Relaxed structures from a DFT study of P on In's site near the interface of Al2O3 on In-terminated InP(001)

They can include metastable forms and reference structures, such as a clean host or a free molecule. Learned potentials proposed many of the starting structures, and made any amorphous part.

A periodic cell (Al58H2In55O98P49), relaxed in r2SCAN:
262
Lattice="11.8136 0 0 0 11.8136 0 0.3338 0.4991 31.6408" pbc="T T T"
In 6.465 5.755 0.001
In 0.528 0.147 0.09
In 8.988 3.073 0.136
O 7.902 10.865 0.134
In 2.776 3.34 0.223
In 11.509 6.325 0.168
In 6.074 0.06 0.447
In 8.947 9.255 0.937
In 2.958 9.095 1.014
P 4.533 4.792 1.527
P 7.421 1.809 1.691
P 10.293 4.668 1.679
P 1.564 1.745 1.816
P 1.366 7.425 1.838
P 7.326 7.514 1.758
P 10.668 10.813 1.859
P 4.559 10.661 2.043
In 5.908 3.316 3.122
In 8.983 0.346 3.185
In 11.837 3.23 3.167
In 3.082 6.097 3.205
In 8.863 6.119 3.237
In 0.071 9.139 3.304
In 2.989 0.366 3.381
In 5.995 9.017 3.36
P 4.564 1.817 4.717
P 10.387 1.809 4.724
P 1.565 4.646 4.66
P 7.396 4.672 4.715
P 10.379 7.611 4.685
P 7.53 10.601 4.651
P 4.439 7.61 4.76
P 1.572 10.591 4.775
In 6.032 0.262 6.129
In 0.1 6.159 6.129
In 11.863 0.287 6.168
In 3.028 3.223 6.192
In 8.903 3.239 6.199
In 5.967 6.161 6.207
In 3.033 9.135 6.247
In 8.953 9.122 6.171
P 1.552 1.739 7.645
P 10.424 4.709 7.624
P 1.539 7.634 7.648
P 7.457 7.664 7.64
P 4.551 10.628 7.637
P 10.412 10.604 7.644
P 7.46 1.729 7.656
P 4.493 4.691 7.67
In 3.052 0.274 9.107
In 8.942 0.261 9.127
In 5.982 3.211 9.121
In 11.886 3.226 9.108
In 3.028 6.179 9.124
In 8.959 6.192 9.094
In 5.996 9.142 9.128
In 11.887 9.126 9.11
P 7.483 4.705 10.549
P 10.428 1.737 10.583
P 4.501 1.757 10.598
P 1.531 4.724 10.581
P 4.521 7.644 10.58
P 10.435 7.639 10.589
P 1.567 10.601 10.555
P 7.473 10.604 10.605
In 11.921 0.259 12.049
In 8.955 3.242 12.03
In 3.013 3.259 12.036
In 6.029 6.178 12.044
In 3.009 9.101 12.025
In 6.002 0.293 12.065
In 11.903 6.185 12.103
In 8.958 9.11 12.052
P 4.482 10.581 13.439
P 1.517 1.815 13.503
P 7.49 1.806 13.505
P 4.511 4.73 13.492
P 7.528 7.606 13.535
P 10.471 10.555 13.498
P 10.426 4.682 13.561
P 1.555 7.675 13.588
In 3.096 0.365 14.86
In 6.099 9.239 14.882
In 8.937 12.024 14.89
In 5.867 3.161 14.974
In 3.053 6.164 15.002
In 11.887 3.244 15.079
In 9.028 6.178 15.068
In 11.809 9.057 15.1
P 1.442 10.813 16.332
P 4.727 1.452 16.413
P 4.645 7.665 16.377
P 7.348 10.814 16.358
P 10.432 1.645 16.521
P 1.64 4.69 16.544
P 7.414 4.693 16.48
P 10.552 7.454 16.719
In 8.806 9.129 17.4
In 3.004 9.203 17.404
In 3.082 2.856 17.58
In 8.752 3 17.768
In 6.281 6.46 17.928
In 0.293 0.451 18.143
O 1.545 7.992 18.341
In 0.665 6.136 18.437
O 7.295 8.112 18.557
O 1.522 1.999 18.782
P 5.811 11.783 18.942
O 4.356 3.256 19.198
O 8.69 10.158 19.291
O 7.106 0.669 19.423
O 2.72 10.145 19.35
H 8.666 2.955 19.482
O 3.245 5.951 19.675
Al 1.332 8.996 19.747
O 4.499 0.54 19.894
O 0.615 4.551 19.897
O 5.967 5.822 19.935
Al 7.256 9.231 19.916
Al 4.501 4.798 19.984
O 11.461 9.353 20.041
O 5.696 10.259 19.997
O 11.47 11.805 20.077
Al 1.079 2.882 20.233
Al 10.089 10.613 20.305
Al 3.934 10.725 20.479
O 11.726 6.931 20.627
Al 4.352 2.269 20.808
Al 7.805 1.326 21.012
O 11.355 2.449 21.025
O 2.246 8.324 21.123
O 6.198 2.238 21.182
Al 3.006 6.77 21.169
O 9.409 0.413 21.315
O 2.525 2.88 21.258
Al 0.366 5.459 21.386
O 7.135 8.173 21.372
Al 6.127 6.681 21.522
Al 10.942 8.306 21.497
O 4.637 4.034 21.599
O 9.513 9.484 21.564
Al 11.309 0.77 21.782
O 8.472 3.011 21.778
O 2.025 5.612 22.146
O 4.471 6.883 22.141
O 3.142 10.606 22.081
Al 10.201 3.222 22.171
Al 6.702 3.662 22.193
O 7.195 11.96 22.268
O 4.197 1.161 22.375
O 10.849 4.861 22.402
O 1.174 0.867 22.577
Al 2.989 4.055 22.609
O 6.855 5.43 22.563
O 9.829 7.357 22.638
Al 8.439 8.533 22.681
O 0.279 9.024 22.713
Al 2.084 9.21 22.67
Al 5.848 1.073 22.926
Al 8.874 11.525 23.044
Al 2.78 12.107 23.059
O 10.77 11.44 23.177
O 10.908 2.28 23.486
O 6.413 2.68 23.647
Al 10.181 5.995 23.663
O 1.544 3.698 23.79
O 2.822 8.074 23.82
O 8.509 9.962 23.85
O 4.08 4.718 23.905
Al 0.948 2.019 23.975
Al 3.76 6.535 24.016
O 7.568 7.7 24.03
Al 11.698 10.215 23.989
O 8.747 1.103 24.209
Al 7.127 6.028 24.272
O 1.718 10.318 24.259
O 8.851 5.185 24.458
O 2.73 1.195 24.591
O 11.652 6.334 24.612
O 6.042 0.448 24.669
O 5.277 6.86 24.847
Al 7.248 1.731 24.869
Al 1.116 5.083 24.894
Al 10.214 1.642 25.15
Al 2.341 8.964 25.28
Al 8.13 8.953 25.295
O 12.001 1.401 25.438
Al 4.981 4.471 25.4
O 6.708 4.755 25.436
O 2.547 5.943 25.406
O 10.934 9.565 25.428
O 6.317 9.568 25.582
O 9.396 7.587 25.771
Al 8.445 4.139 25.92
Al 11.307 7.754 25.887
O 10.148 3.326 26.004
Al 3.646 1.348 26.106
Al 5.365 8.168 26.056
Al 6.032 11.221 26.118
O 4.573 2.907 26.16
O 7.763 2.511 26.297
O 1.186 8.305 26.406
O 3.682 8.738 26.378
O 9.677 0.47 26.531
O 0.994 4.26 26.476
O 4.512 11.768 26.803
O 8.538 9.73 26.902
Al 10.22 10.52 26.908
Al 0.713 0.963 27.023
O 4.459 5.291 27.002
Al 2.579 5.069 27.162
O 11.05 6.521 27.211
O 6.526 7.449 27.238
O 2.35 1.421 27.344
Al 11.363 3.586 27.271
Al 9.287 6.646 27.256
O 12.03 11.159 27.251
O 6.896 12.091 27.439
O 8.596 5.055 27.457
Al 8.38 1.296 27.642
Al 2.556 8.068 27.769
Al 4.779 3.623 27.919
O 11.501 1.988 28.065
O 1.888 6.408 28.125
Al 5.523 6.316 28.261
Al 7.618 8.866 28.262
O 3.04 3.78 28.39
O 10.767 9.434 28.432
O 4.12 7.52 28.545
Al 12.047 6.129 28.576
O 6.033 9.689 28.594
Al 5.349 12.14 28.573
O 4.858 2.053 28.651
O 6.118 4.622 28.659
O 8.806 7.485 28.671
O 8.525 2.688 28.805
O 11.633 4.428 28.846
Al 0.38 10.355 28.787
Al 7.849 4.268 28.93
O 1.971 9.508 28.869
Al 3.039 1.908 28.973
O 9.197 12.137 29.072
O 3.653 11.94 29.378
Al 10.657 1.216 29.451
Al 5.14 8.552 29.56
Al 9.975 8.41 29.692
O 11.439 7.123 29.812
O 8.428 9.55 29.771
O 6.114 7.107 29.911
O 11.791 11.704 29.912
Al 2.99 10.489 29.991
Al 8.033 11.219 30.028
O 6.425 12.009 30.043
O 1.716 2.154 30.166
Al 0.556 3.503 30.2
O 8.115 4.871 30.617
O 10.905 2.487 30.746
O 4.151 9.362 30.716
H 4.279 3.01 30.864
O 1.284 4.761 31.193
O 10.37 8.477 31.434
O 2.093 10.821 31.454

A periodic cell (Al58H2In55O98P49, charge +1, net moment 1 μB), relaxed in r2SCAN:
262
Lattice="11.8136 0 0 0 11.8136 0 0.3338 0.4991 31.6408" pbc="T T T"
In 6.464 5.743 0.002
In 0.523 0.132 0.09
In 8.984 3.062 0.147
O 7.901 10.851 0.132
In 2.769 3.334 0.229
In 11.499 6.313 0.172
In 6.069 0.042 0.445
In 8.942 9.242 0.943
In 2.95 9.081 1.011
P 4.522 4.788 1.53
P 7.406 1.798 1.693
P 10.281 4.661 1.687
P 1.548 1.739 1.816
P 1.353 7.418 1.842
P 7.311 7.509 1.761
P 10.655 10.808 1.865
P 4.544 10.654 2.041
In 5.891 3.306 3.123
In 8.965 0.338 3.191
In 11.821 3.221 3.172
In 3.065 6.089 3.209
In 8.845 6.113 3.239
In 0.056 9.131 3.307
In 2.973 0.357 3.379
In 5.977 9.011 3.363
P 4.539 1.813 4.721
P 10.364 1.808 4.732
P 1.542 4.644 4.67
P 7.373 4.669 4.717
P 10.356 7.609 4.69
P 7.503 10.6 4.663
P 4.415 7.609 4.768
P 1.55 10.59 4.779
In 6 0.261 6.138
In 0.073 6.158 6.132
In 11.838 0.283 6.168
In 3.003 3.217 6.194
In 8.878 3.242 6.201
In 5.943 6.156 6.206
In 3.005 9.133 6.249
In 8.928 9.12 6.173
P 10.392 4.717 7.637
P 7.428 7.663 7.647
P 10.38 10.608 7.65
P 1.52 1.74 7.654
P 7.427 1.739 7.662
P 4.465 4.691 7.675
P 1.503 7.641 7.659
P 4.508 10.631 7.653
In 3.003 0.274 9.122
In 8.91 0.271 9.12
In 5.949 3.216 9.127
In 11.854 3.228 9.108
In 2.993 6.179 9.116
In 8.928 6.2 9.106
In 5.958 9.139 9.122
In 11.846 9.131 9.118
P 10.388 1.748 10.592
P 4.464 1.759 10.607
P 1.499 4.728 10.585
P 7.448 4.715 10.569
P 4.481 7.642 10.582
P 10.391 7.658 10.617
P 1.5 10.617 10.589
P 7.428 10.619 10.594
In 2.975 3.261 12.034
In 8.925 3.252 12.038
In 5.985 6.186 12.049
In 2.96 9.096 12.01
In 5.965 0.293 12.06
In 11.846 0.276 12.084
In 11.871 6.188 12.098
In 8.9 9.146 12.051
P 4.426 10.589 13.431
P 1.478 1.83 13.523
P 7.442 1.812 13.517
P 4.49 4.707 13.506
P 7.459 7.656 13.539
P 10.384 4.704 13.569
P 1.516 7.685 13.589
P 10.347 10.61 13.558
In 3.04 0.35 14.86
In 5.973 9.222 14.894
In 8.86 0.308 14.994
In 5.849 3.153 15.005
In 3.034 6.168 14.968
In 9.004 6.257 15.04
In 11.823 3.246 15.079
In 11.723 9.06 15.062
P 1.366 10.819 16.313
P 4.729 1.373 16.427
P 7.404 4.722 16.444
P 4.589 7.649 16.41
P 7.261 10.765 16.431
P 1.684 4.63 16.509
P 10.401 1.688 16.59
P 10.558 7.457 16.676
In 8.84 9.095 17.37
In 2.937 9.219 17.359
In 3.085 2.785 17.569
In 8.795 3.152 17.81
In 6.295 6.463 17.907
In 0.28 0.446 18.162
O 1.538 7.968 18.333
In 1.196 5.972 18.572
O 7.353 8.074 18.557
O 1.54 1.968 18.81
P 5.923 11.753 18.93
O 4.33 3.27 19.186
O 8.732 10.161 19.248
O 2.712 10.141 19.321
O 7.188 0.681 19.383
H 8.719 3.169 19.52
O 3.174 5.942 19.699
O 4.58 0.513 19.772
Al 1.325 8.961 19.751
O 5.911 5.857 19.911
Al 7.348 9.198 19.901
O 5.774 10.29 19.858
O 0.666 4.503 19.978
Al 4.485 4.801 19.988
O 11.461 9.328 20.038
O 11.491 11.782 20.094
Al 1.103 2.825 20.282
Al 10.111 10.592 20.299
Al 3.931 10.741 20.423
O 11.845 6.938 20.709
Al 4.394 2.285 20.795
Al 7.829 1.325 21.021
O 11.359 2.421 21.034
O 6.234 2.268 21.107
O 2.296 8.343 21.114
Al 2.997 6.775 21.234
O 9.416 0.391 21.314
O 2.56 2.834 21.286
Al 0.381 5.44 21.446
O 7.127 8.172 21.359
Al 6.133 6.671 21.518
Al 10.965 8.285 21.507
O 9.497 9.45 21.53
O 4.638 4.033 21.589
Al 11.309 0.749 21.8
O 8.494 2.983 21.788
O 3.171 10.606 22.042
O 4.486 6.858 22.138
Al 10.218 3.202 22.186
Al 6.733 3.639 22.186
O 2.053 5.59 22.191
O 7.191 11.937 22.235
O 4.242 1.107 22.294
O 10.848 4.841 22.425
O 6.87 5.41 22.54
O 1.185 0.843 22.572
Al 3.004 4.026 22.634
O 9.84 7.344 22.634
Al 8.444 8.512 22.676
O 0.3 9.033 22.705
Al 2.105 9.218 22.666
Al 5.856 1.013 22.946
Al 8.88 11.502 23.041
Al 2.804 12.104 23.027
O 10.772 11.411 23.175
O 10.922 2.24 23.484
O 6.414 2.63 23.616
Al 10.179 5.991 23.679
O 1.544 3.674 23.791
O 2.835 8.057 23.804
O 8.51 9.939 23.835
O 4.097 4.689 23.913
Al 0.963 1.992 23.979
Al 3.756 6.506 24.04
O 7.57 7.675 24.013
Al 11.719 10.207 23.996
O 8.749 1.082 24.197
O 1.749 10.31 24.247
Al 7.126 6.004 24.265
O 8.851 5.163 24.452
O 2.775 1.197 24.554
O 11.663 6.32 24.609
O 6.055 0.41 24.666
O 5.286 6.834 24.845
Al 7.253 1.708 24.868
Al 1.116 5.062 24.9
Al 10.221 1.613 25.152
Al 2.357 8.946 25.273
Al 8.134 8.93 25.288
O 12.015 1.358 25.431
Al 4.989 4.449 25.414
O 6.714 4.72 25.419
O 2.551 5.923 25.404
O 10.945 9.549 25.424
O 6.324 9.54 25.57
O 9.404 7.563 25.752
Al 8.454 4.117 25.917
Al 11.319 7.741 25.887
O 10.159 3.304 25.992
Al 3.655 1.33 26.103
Al 5.374 8.143 26.058
Al 6.037 11.188 26.128
O 4.589 2.882 26.163
O 7.772 2.49 26.289
O 1.197 8.29 26.394
O 3.693 8.714 26.371
O 9.678 0.448 26.523
O 0.999 4.239 26.477
O 4.514 11.745 26.793
O 8.542 9.707 26.891
Al 10.224 10.5 26.91
Al 0.713 0.942 27.03
O 4.462 5.27 27.003
Al 2.581 5.048 27.172
O 11.057 6.51 27.209
Al 9.292 6.63 27.249
O 6.534 7.422 27.233
O 2.353 1.406 27.331
Al 11.363 3.569 27.274
O 12.031 11.138 27.254
O 8.605 5.036 27.449
O 6.897 12.074 27.435
Al 8.383 1.276 27.642
Al 2.56 8.051 27.768
Al 4.785 3.602 27.927
O 11.497 1.969 28.059
O 1.887 6.393 28.122
Al 5.53 6.299 28.265
Al 7.619 8.846 28.257
O 3.045 3.759 28.389
O 10.764 9.416 28.431
O 4.124 7.502 28.54
Al 12.046 6.115 28.58
O 6.027 9.668 28.571
Al 5.347 12.119 28.574
O 4.859 2.031 28.653
O 6.126 4.603 28.655
O 8.809 7.468 28.662
O 8.534 2.672 28.794
O 11.634 4.412 28.844
Al 0.378 10.337 28.794
Al 7.858 4.253 28.93
O 1.969 9.488 28.866
Al 3.037 1.889 28.971
O 9.195 12.118 29.066
O 3.647 11.92 29.368
Al 10.652 1.203 29.453
Al 5.141 8.538 29.555
Al 9.971 8.393 29.692
O 11.436 7.11 29.814
O 8.421 9.533 29.764
O 6.118 7.096 29.907
O 11.784 11.689 29.912
Al 2.987 10.471 29.988
Al 8.034 11.201 30.028
O 6.421 11.983 30.04
O 1.708 2.137 30.158
Al 0.551 3.488 30.204
O 8.116 4.856 30.616
O 10.899 2.475 30.746
O 4.152 9.348 30.712
H 4.267 3.002 30.865
O 1.277 4.75 31.193
O 10.359 8.462 31.435
O 2.087 10.806 31.448

A periodic cell (Al58H2In55O98P49, charge -1, net moment 1 μB), relaxed in r2SCAN:
262
Lattice="11.8136 0 0 0 11.8136 0 0.3338 0.4991 31.6408" pbc="T T T"
In 6.472 5.682 0.013
In 0.495 0.132 0.066
In 9.007 3.032 0.149
O 7.883 10.851 0.079
In 2.767 3.28 0.203
In 11.509 6.292 0.17
In 6.061 0.055 0.387
In 8.918 9.233 0.877
In 2.939 9.107 1.019
P 4.514 4.746 1.536
P 7.408 1.778 1.691
P 10.29 4.646 1.693
P 1.537 1.716 1.815
P 1.357 7.419 1.84
P 7.316 7.489 1.752
P 10.633 10.782 1.849
P 4.562 10.666 2.032
In 5.896 3.282 3.14
In 8.962 0.315 3.197
In 11.829 3.208 3.185
In 3.069 6.08 3.208
In 8.849 6.106 3.248
In 0.04 9.122 3.311
In 2.974 0.346 3.383
In 5.983 9.004 3.354
P 4.534 1.799 4.743
P 10.363 1.793 4.738
P 1.543 4.641 4.68
P 7.377 4.66 4.732
P 10.355 7.599 4.712
P 7.501 10.586 4.676
P 4.42 7.604 4.765
P 1.546 10.578 4.786
In 5.999 0.243 6.168
In 11.839 0.276 6.194
In 3.002 3.216 6.221
In 8.885 3.229 6.225
In 0.072 6.145 6.165
In 5.941 6.154 6.226
In 8.923 9.112 6.205
In 3.006 9.122 6.267
P 1.517 1.739 7.679
P 7.431 1.725 7.682
P 4.462 4.693 7.699
P 10.391 4.704 7.671
P 1.509 7.63 7.682
P 7.419 7.66 7.676
P 4.512 10.611 7.681
P 10.377 10.604 7.677
In 8.916 6.192 9.149
In 3.012 0.272 9.153
In 8.904 0.26 9.175
In 5.959 3.217 9.154
In 11.856 3.221 9.169
In 2.993 6.174 9.173
In 5.956 9.126 9.192
In 11.849 9.123 9.151
P 4.48 1.76 10.625
P 10.371 1.75 10.641
P 1.505 4.722 10.642
P 7.428 4.718 10.609
P 10.387 7.653 10.635
P 1.51 10.612 10.601
P 4.48 7.624 10.653
P 7.428 10.609 10.658
In 5.967 0.315 12.129
In 11.847 0.256 12.117
In 3.017 3.26 12.093
In 8.906 3.269 12.108
In 2.956 9.109 12.072
In 8.907 9.117 12.127
In 5.969 6.154 12.162
In 11.848 6.188 12.154
P 1.49 1.825 13.518
P 4.445 10.59 13.48
P 7.45 1.814 13.585
P 4.488 4.666 13.647
P 10.371 4.716 13.627
P 7.479 7.614 13.614
P 1.495 7.689 13.621
P 10.373 10.59 13.588
In 2.931 0.255 14.88
In 6.043 9.253 14.966
In 8.933 0.317 15.066
In 11.853 3.238 15.109
In 3.005 6.209 15.061
In 11.743 9.072 15.146
In 6.006 3.217 15.178
In 8.925 6.15 15.194
P 4.588 7.687 16.428
P 1.377 10.762 16.395
P 7.207 10.935 16.416
P 4.445 1.553 16.469
P 10.444 1.74 16.585
P 1.47 4.83 16.552
P 7.459 4.657 16.705
P 10.387 7.586 16.775
In 3.006 9.243 17.536
In 2.904 3.107 17.648
In 8.663 9.283 17.557
In 6.268 6.519 17.959
P 4.935 11.921 18.112
In 0.259 0.486 18.165
In 9.09 3.203 18.222
O 1.48 7.955 18.376
In 0.303 6.227 18.461
O 7.172 8.218 18.609
O 1.485 2.053 18.788
H 10.045 4.557 18.845
O 4.379 3.317 19.116
O 8.326 1.641 19.183
O 2.532 10.187 19.399
O 8.532 10.254 19.456
O 4.221 0.594 19.555
O 3.424 6.007 19.654
Al 1.234 8.971 19.774
O 0.752 4.623 19.91
Al 4.618 4.817 19.971
O 6.096 5.805 19.96
Al 7.017 9.329 20.006
O 11.337 9.327 20.021
O 11.518 11.776 20.091
O 5.406 9.96 20.198
Al 1.104 2.932 20.251
Al 10.044 10.67 20.348
Al 3.88 10.716 20.436
O 11.677 6.95 20.645
Al 4.411 2.243 20.66
Al 8.034 1.429 20.87
O 6.27 2.139 21.011
O 11.387 2.479 21.007
Al 3.091 6.816 21.121
O 2.212 8.305 21.131
O 2.596 2.895 21.227
O 9.561 0.437 21.399
Al 0.447 5.507 21.39
O 7.193 8.175 21.409
O 4.761 3.973 21.545
Al 6.195 6.696 21.534
Al 10.899 8.344 21.527
O 8.523 3.087 21.729
O 9.54 9.597 21.702
Al 11.35 0.786 21.793
O 4.287 1.041 22.136
Al 10.242 3.262 22.148
Al 6.702 3.631 22.067
O 2.118 5.645 22.123
O 4.529 6.897 22.149
O 3.064 10.617 22.067
O 7.327 11.919 22.063
O 10.928 4.888 22.399
O 1.209 0.909 22.533
O 6.9 5.398 22.536
Al 3.047 4.056 22.569
Al 5.96 1.001 22.693
O 9.814 7.372 22.658
Al 8.423 8.554 22.714
O 0.274 9.03 22.715
Al 2.079 9.214 22.678
Al 2.838 12.17 22.933
Al 8.933 11.464 23.001
O 10.832 11.477 23.305
O 10.946 2.301 23.46
O 6.431 2.61 23.491
Al 10.229 5.997 23.644
O 1.572 3.713 23.745
O 4.117 4.721 23.841
O 2.83 8.059 23.821
Al 0.985 2.034 23.941
Al 3.771 6.529 23.934
O 8.473 9.957 23.912
Al 11.718 10.188 24.034
O 8.763 1.083 24.137
O 7.546 7.656 24.05
Al 7.255 5.943 24.214
O 1.703 10.263 24.322
O 8.925 5.132 24.435
O 2.812 1.255 24.468
O 6.088 12.192 24.508
O 11.684 6.334 24.615
Al 7.247 1.705 24.742
Al 1.138 5.062 24.877
O 5.216 6.76 24.916
Al 10.246 1.566 25.065
Al 2.344 8.916 25.3
Al 8.112 8.908 25.32
O 12.047 1.39 25.403
Al 4.985 4.64 25.39
O 6.748 4.733 25.401
O 2.582 5.885 25.406
O 10.931 9.505 25.451
O 6.293 9.516 25.596
O 9.384 7.536 25.779
Al 8.464 4.071 25.894
Al 11.311 7.719 25.904
Al 3.674 1.41 26.017
O 10.145 3.248 25.988
Al 6.028 11.213 25.993
O 4.563 2.997 26.108
Al 5.351 8.11 26.072
O 7.736 2.449 26.215
O 1.192 8.253 26.434
O 3.679 8.696 26.413
O 0.99 4.232 26.455
O 9.693 12.227 26.468
O 4.53 11.807 26.689
O 8.535 9.675 26.925
Al 10.214 10.474 26.899
Al 0.73 0.925 26.984
Al 2.582 5.041 27.149
O 4.466 5.317 27.059
Al 11.366 3.531 27.236
O 11.047 6.478 27.215
O 12.034 11.129 27.249
O 2.368 1.416 27.265
Al 9.283 6.592 27.257
O 6.512 7.425 27.279
O 8.607 4.993 27.439
O 6.895 12.029 27.365
Al 8.378 1.24 27.549
Al 2.557 8.031 27.793
Al 4.79 3.615 27.877
O 11.518 1.939 28.043
O 1.892 6.364 28.138
Al 5.515 6.294 28.308
Al 7.617 8.811 28.275
O 3.045 3.747 28.372
O 10.778 9.383 28.429
Al 5.358 12.12 28.487
O 4.865 2.031 28.584
Al 12.048 6.076 28.569
O 4.11 7.507 28.607
O 8.534 2.622 28.737
O 6.132 4.587 28.666
O 8.807 7.426 28.682
O 6.063 9.659 28.66
O 11.632 4.373 28.821
Al 0.377 10.324 28.782
Al 3.046 1.88 28.905
Al 7.859 4.203 28.907
O 1.965 9.479 28.89
O 9.189 12.068 29
O 3.661 11.902 29.294
Al 10.629 1.175 29.405
Al 5.147 8.53 29.604
Al 9.986 8.36 29.685
O 11.434 7.059 29.815
O 8.449 9.501 29.786
O 11.761 11.668 29.908
O 6.107 7.07 29.954
Al 3.001 10.48 29.976
Al 8.011 11.176 29.968
O 6.423 12.015 29.983
O 1.734 2.109 30.131
Al 0.56 3.448 30.163
O 8.123 4.796 30.608
O 10.901 2.437 30.722
O 4.155 9.366 30.74
H 4.306 2.949 30.884
O 1.277 4.7 31.179
O 10.386 8.441 31.432
O 2.113 10.848 31.44
